Relaxed point defects in Y2SiO5 (C2/c)

Each is one defect in a periodic cell, named by the atoms that it adds and removes. Nearby atoms may have rearranged, and its site needn't be the most stable one. Unless it was free, the lattice is the bulk crystal's, which may come from another functional.

One interstitial H atom (HO20Si4Y8, net moment 1 μB), relaxed in r2SCAN with the lattice free:
33
Lattice="0.0002 6.7549 -0.0002 7.2481 3.3776 0.0064 -8.9205 0 -8.8285" pbc="T T T"
Y -2.388 5.046 -8.511
O -4.999 7.239 -8.227
O -2.491 2.762 -7.916
O -1.053 6.693 -7.621
Y -4.631 2.569 -7.379
O -6.972 5.748 -7.276
O -4.407 4.846 -7.239
Si -5.416 6.141 -7.101
H -3.064 7.341 -6.615
Si -0.709 6.141 -6.123
O -1.718 4.846 -5.985
O 0.847 5.747 -5.949
Y -1.494 2.569 -5.845
O -5.074 6.691 -5.602
O -3.634 2.762 -5.308
O -1.123 7.24 -4.996
Y -3.738 5.045 -4.712
Y 2.068 5.119 -4.092
O -0.509 2.918 -3.816
O 1.966 7.415 -3.488
O 3.352 3.443 -3.188
Y -0.174 7.591 -2.96
O -2.495 4.402 -2.855
O 0.061 5.316 -2.823
Si -0.936 4.009 -2.689
Si 3.731 4.009 -1.706
O 2.734 5.315 -1.572
O 5.29 4.402 -1.54
Y 2.97 7.59 -1.435
O -0.555 3.442 -1.208
O 0.83 7.415 -0.906
O 3.304 2.917 -0.58
Y 0.727 5.119 -0.304
